Relaxed surfaces of Ba3CoIr2O9 (P63/mmc)

Miller indices refer to the conventional cell with roughly a = 5.9 Å, c = 14.5 Å. A slab's termination, or an adsorbate's site, needn't be the most stable one. Unless it was free, the lattice is the bulk crystal's, which may come from another functional.

A (10-10) slab with O added as an adsorbate (12 Ba, 4 Co, 8 Ir and 37 O atoms, net moment 24 μB), relaxed in r2SCAN with the first 37 atoms held:
61
Lattice="5.7371 0 0 0 14.2028 0 0 0 25.737" pbc="T T F"
O 2.869 10.724 6.692
Ba 0 10.922 6.721
O 1.519 8.185 7.132
O 4.218 8.185 7.132
Co 0 7.319 7.196
O 1.472 13.014 7.552
O 4.265 13.014 7.552
Ir 2.869 9.259 8.086
Ir 2.869 11.992 8.234
O 0 5.917 8.258
Ba 2.869 1.133 8.387
O 0 1.162 8.429
Ba 2.869 5.803 8.483
O 1.551 10.559 8.921
O 4.186 10.559 8.921
O 1.346 3.542 9.234
O 4.391 3.542 9.234
O 2.869 8.218 9.756
Ir 0 2.226 9.944
O 2.869 12.984 9.91
Ir 0 4.872 9.962
Ba 0 13.022 9.976
Ba 0 8.421 10.112
O 1.445 1.159 10.79
O 4.292 1.159 10.79
O 1.435 5.989 10.764
O 4.302 5.989 10.764
O 0 3.591 11.519
Ba 2.869 10.62 11.546
Co 2.869 7.055 11.604
Co 2.869 14.157 11.633
Ba 2.869 3.519 11.691
O 0 10.693 11.718
O 1.445 8.26 12.447
O 4.292 8.26 12.447
O 1.435 13.09 12.473
O 4.302 13.09 12.473
Ba 0 1.28 13.217
Ba 0 5.916 13.269
O 2.869 5.9 13.333
Ir 0 9.336 13.3
Ir 0 12.001 13.269
O 2.869 1.143 13.434
O 1.344 10.672 13.998
O 4.393 10.672 13.998
O 1.552 3.472 14.289
O 4.186 3.472 14.289
O 0 8.281 14.817
O 0 13.14 14.822
Ba 2.869 8.262 14.878
Ba 2.869 12.921 14.886
Ir 2.869 4.9 14.993
Ir 2.869 2.139 15.078
O 1.47 5.887 15.692
O 4.267 5.887 15.692
O 1.423 1.174 15.944
O 4.315 1.174 15.944
Co 0 0.024 16.355
O 2.869 3.569 16.483
Ba 0 3.672 16.535
O 0 13.231 17.678

A (10-10) slab (12 Ba, 4 Co, 8 Ir and 36 O atoms, net moment 24.1 μB), relaxed in r2SCAN with the first 37 atoms held:
60
Lattice="5.7371 0 0 0 14.2028 0 0 0 25.737" pbc="T T F"
O 2.869 10.724 6.692
Ba 0 10.922 6.721
O 1.519 8.185 7.132
O 4.218 8.185 7.132
Co 0 7.319 7.196
O 1.472 13.014 7.552
O 4.265 13.014 7.552
Ir 2.869 9.259 8.086
Ir 2.869 11.992 8.234
O 0 5.917 8.258
Ba 2.869 1.133 8.387
O 0 1.162 8.429
Ba 2.869 5.803 8.483
O 1.551 10.559 8.921
O 4.186 10.559 8.921
O 1.346 3.542 9.234
O 4.391 3.542 9.234
O 2.869 8.218 9.756
Ir 0 2.226 9.944
O 2.869 12.984 9.91
Ir 0 4.872 9.962
Ba 0 13.022 9.976
Ba 0 8.421 10.112
O 1.445 1.159 10.79
O 4.292 1.159 10.79
O 1.435 5.989 10.764
O 4.302 5.989 10.764
O 0 3.591 11.519
Ba 2.869 10.62 11.546
Co 2.869 7.055 11.604
Co 2.869 14.157 11.633
Ba 2.869 3.519 11.691
O 0 10.693 11.718
O 1.445 8.26 12.447
O 4.292 8.26 12.447
O 1.435 13.09 12.473
O 4.302 13.09 12.473
Ba 0 1.317 13.124
Ba 0 5.92 13.259
O 2.869 5.884 13.327
Ir 0 9.328 13.293
Ir 0 11.973 13.274
O 2.869 1.115 13.485
O 1.345 10.644 14.004
O 4.392 10.644 14.004
O 1.549 3.458 14.315
O 4.188 3.458 14.315
O 0 8.266 14.809
Ba 2.869 12.902 14.755
Ba 2.869 8.234 14.85
Ir 2.869 4.891 15.003
O 0 13.023 14.976
Ir 2.869 2.16 15.152
O 1.472 5.916 15.681
O 4.265 5.916 15.681
Co 0 0.22 16.041
O 1.52 1.085 16.106
O 4.217 1.085 16.106
O 2.869 3.624 16.548
Ba 0 3.819 16.515
